Relaxed surfaces of FeMn2S3 (I4/mmm)

Miller indices refer to the conventional cell with roughly a = 3.6 Å, c = 15.3 Å. A slab's termination, or an adsorbate's site, needn't be the most stable one. Unless it was free, the lattice is the bulk crystal's, which may come from another functional.

A (105) slab (12 Fe, 24 Mn and 36 S atoms), relaxed in r2SCAN with the first 30 atoms held:
72
Lattice="3.6068 0 0 0 23.7861 0 0 0 28.3077" pbc="T T F"
Mn 1.803 10.739 11.401
Mn 0 22.632 11.401
S 0 3.308 11.816
S 1.803 15.201 11.816
Mn 0 7.77 12.231
Mn 1.803 19.663 12.231
S 1.803 0.269 12.548
S 0 12.162 12.548
Fe 1.803 4.689 12.985
Fe 0 16.583 12.985
S 1.803 9.11 13.421
S 0 21.003 13.421
Mn 0 1.609 13.739
Mn 1.803 13.502 13.739
S 0 6.071 14.154
S 1.803 17.964 14.154
Mn 0 10.533 14.569
Mn 1.803 22.426 14.569
S 1.803 3.033 14.886
S 0 14.926 14.886
Fe 1.803 7.453 15.323
Fe 0 19.346 15.323
S 1.803 11.874 15.759
S 0 23.767 15.759
Mn 0 4.373 16.077
Mn 1.803 16.266 16.077
S 0 8.835 16.492
S 1.803 20.728 16.492
Mn 1.803 1.404 16.907
Mn 0 13.297 16.907
S 0 22.455 7.035
S 1.803 19.256 7.416
S 0 7.386 7.8
S 0 16.123 8.215
Mn 0 20.508 8.232
S 1.803 4.109 8.445
Fe 1.803 22.899 8.407
Mn 1.803 8.139 9.127
Mn 1.803 14.8 9.066
Mn 1.803 17.726 9.097
Mn 0 2.95 9.312
Mn 0 5.631 9.341
S 1.803 12.52 9.301
S 0 0.641 9.507
S 1.803 21.343 10.214
S 0 9.421 10.315
Fe 0 13.275 10.491
Fe 0 16.012 10.529
Fe 1.803 1.858 10.833
S 0 18.262 10.937
S 1.803 6.344 11.085
S 0 17.692 17.223
S 1.803 5.774 17.37
Fe 0 22.178 17.474
Fe 1.803 8.024 17.779
Fe 1.803 10.761 17.817
S 1.803 14.616 17.992
S 0 2.693 18.093
S 1.803 23.395 18.801
S 0 11.518 19.006
Mn 1.803 18.405 18.967
Mn 1.803 21.086 18.996
Mn 0 6.31 19.21
Mn 0 9.237 19.241
Mn 0 15.897 19.181
Fe 0 1.138 19.902
S 0 19.927 19.863
Mn 1.803 3.528 20.075
S 1.803 7.914 20.092
S 1.803 16.65 20.508
S 0 4.78 20.891
S 1.803 1.581 21.273

A (105) slab (6 Fe, 12 Mn and 18 S atoms, net moment 0.2 μB), relaxed in r2SCAN with the first 19 atoms held:
36
Lattice="3.6068 0 0 1.8034 11.893 0 0 0 29.8151" pbc="T T F"
S 3.607 0.544 11.401
Mn 3.607 5.006 11.816
S 3.607 9.398 12.133
Fe 1.803 1.926 12.57
S 1.803 6.346 13.006
Mn 1.803 10.739 13.323
S 3.607 3.308 13.739
Mn 3.607 7.77 14.154
S 1.803 0.269 14.471
Fe 1.803 4.689 14.908
S 1.803 9.11 15.344
Mn 3.607 1.609 15.661
S 3.607 6.071 16.077
Mn 3.607 10.533 16.492
S 1.803 3.033 16.809
Fe 1.803 7.453 17.245
S 1.803 11.874 17.682
Mn 3.607 4.373 17.999
S 3.607 8.835 18.414
S 1.795 1.37 8.28
S 1.805 9.588 8.461
Mn 5.4 11.855 9.028
Mn 3.612 2.473 9.633
Fe 3.609 9.032 9.701
S 3.609 6.782 9.86
S 1.806 3.661 10.819
Mn 1.806 7.708 11.133
Mn 1.795 1.743 18.718
S 1.776 5.762 19.026
Fe 1.803 9.683 19.944
S 3.597 2.68 20.015
Fe 3.599 0.392 20.124
Mn 3.579 7.009 20.088
S 3.6 11.264 21.058
S 1.805 7.763 21.773
Mn 3.609 9.191 21.922

A (001) slab (4 Fe, 8 Mn and 12 S atoms), relaxed in r2SCAN:
24
Lattice="3.6068 0 0 0 7.24 0 0 0 27.0905" pbc="T T F"
S 0 3.561 7.112
S 0 7.181 7.112
Mn 1.803 1.739 7.3
Mn 1.803 5.359 7.3
Fe 0 3.612 9.62
Fe 0 7.232 9.62
S 1.803 1.777 9.754
S 1.803 5.397 9.754
S 0 3.509 12.208
S 0 7.129 12.208
Mn 1.803 1.669 12.317
Mn 1.803 5.289 12.317
Mn 0 3.611 14.773
Mn 0 7.231 14.773
S 1.803 1.771 14.883
S 1.803 5.391 14.883
S 0 3.503 17.337
S 0 7.123 17.337
Fe 1.803 1.668 17.471
Fe 1.803 5.288 17.471
Mn 0 3.541 19.79
Mn 0 7.161 19.79
S 1.803 1.719 19.978
S 1.803 5.339 19.978

A (211) slab (16 Fe, 32 Mn and 48 S atoms), relaxed in r2SCAN with the first 34 atoms held:
96
Lattice="8.1016 0 0 -3.2073 15.4192 0 0 0 27.1251" pbc="T T F"
Fe 2.428 6.004 11.442
Fe 4.875 13.713 11.442
S 0.029 6.731 11.718
S 2.476 14.44 11.718
Mn 5.684 7.565 11.957
Mn 0.03 15.274 11.957
S 0.793 0.58 12.245
S 3.24 8.289 12.245
Mn 6.451 1.304 12.533
Mn 0.796 9.013 12.533
S 4.005 2.138 12.772
S -1.65 9.848 12.772
Fe 1.606 2.865 13.048
Fe 4.053 10.575 13.048
S 7.308 3.592 13.323
S 1.654 11.302 13.323
Mn 4.862 4.426 13.563
Mn -0.792 12.136 13.563
S 2.418 5.151 13.851
S 4.865 12.86 13.851
Mn -0.026 5.875 14.138
Mn 2.421 13.584 14.138
S 5.63 6.709 14.378
S -0.025 14.419 14.378
Fe 3.231 7.436 14.653
Fe -2.424 15.146 14.653
S 6.486 0.453 14.929
S 0.832 8.163 14.929
Mn 4.04 1.288 15.168
Mn -1.614 8.997 15.168
S 1.596 2.012 15.456
S 4.043 9.722 15.456
Mn 7.254 2.736 15.744
Mn 1.599 10.446 15.744
S 2.935 10.366 7.077
S 0.608 2.376 7.395
S 4.157 3.926 7.779
S -1.565 11.63 7.819
Mn 6.495 3.189 7.905
Mn 0.726 11.062 7.874
Fe 1.822 4.087 8.284
Mn 4.812 10.148 8.437
S 1.541 13.244 8.417
S -0.825 5.363 8.454
Fe 3.739 12.532 8.469
Fe 2.399 8.859 8.658
Mn 4.902 6.01 8.856
S 2.333 6.66 8.917
Mn -0.981 13.84 8.93
S 4.789 14.544 9.054
Mn 0.005 7.357 9.384
S 5.808 8.298 9.439
S 3.147 0.647 9.531
Fe 0.799 1.49 9.548
Mn 2.295 15.345 9.486
S 6.46 2.107 10.093
Mn 3.992 2.997 10.086
S 0.862 9.866 10.065
Mn -1.417 10.725 10.412
S 4.13 11.425 10.558
S 1.624 3.729 10.676
Mn -0.781 4.454 10.857
Mn 1.76 12.182 10.917
S 4.833 5.252 11.199
S -0.756 12.949 11.201
S -0.882 11.279 15.934
S 4.79 3.637 15.993
S 2.435 12.697 16.544
Fe 2.46 4.286 16.62
S 0.051 5.008 16.57
Fe 4.861 11.935 16.668
Mn 5.634 5.843 16.787
Mn -0.064 13.626 16.964
S -2.52 14.292 16.996
S 3.235 6.74 17.059
Fe 1.619 1.074 17.527
Mn 0.841 7.398 17.5
S 4.009 0.433 17.591
Fe 3.619 9.095 17.65
S -1.527 8.028 17.696
Mn 3.134 14.89 17.726
S 7.308 1.851 18.212
Mn 5.019 2.685 18.252
Mn -0.789 10.53 18.257
S 1.498 9.677 18.398
S 2.512 3.014 18.703
S 4.9 10.63 18.739
Mn 0.302 3.897 18.769
Fe 2.951 5.272 18.847
Mn 2.022 12.099 18.945
Fe 5.383 12.887 18.886
S -0.356 12.686 19.28
S 5.231 4.95 19.369
Mn -1.214 6.551 19.455
S 3.482 13.712 19.85
S 0.986 6.009 19.875

A (101) slab (4 Fe, 8 Mn and 12 S atoms, net moment 1.7 μB), relaxed in r2SCAN with the first 10 atoms held:
24
Lattice="3.6068 0 0 1.8034 7.8984 0 0 0 27.6971" pbc="T T F"
Fe 3.607 2.53 11.212
S 3.607 0.069 11.764
Mn 1.803 5.459 12.428
S 1.803 2.952 12.972
Mn 1.803 0.445 13.516
S 3.607 5.834 14.181
Fe 3.607 3.373 14.732
S 3.607 0.913 15.284
Mn 1.803 6.302 15.948
S 1.803 3.795 16.493
S 3.607 3.716 7.214
Fe 3.607 1.736 8.202
S 1.803 7.256 8.159
Mn 1.803 4.774 8.484
S 1.803 2.027 9.677
Mn 3.607 7.343 9.876
S 3.607 4.938 10.604
Mn 1.803 1.412 16.956
S 3.607 6.882 17.648
Mn 1.803 3.414 18.932
S 3.607 1.802 19.021
Fe 3.607 5.329 19.292
Mn 1.803 7.361 19.265
S 1.803 5.333 20.583
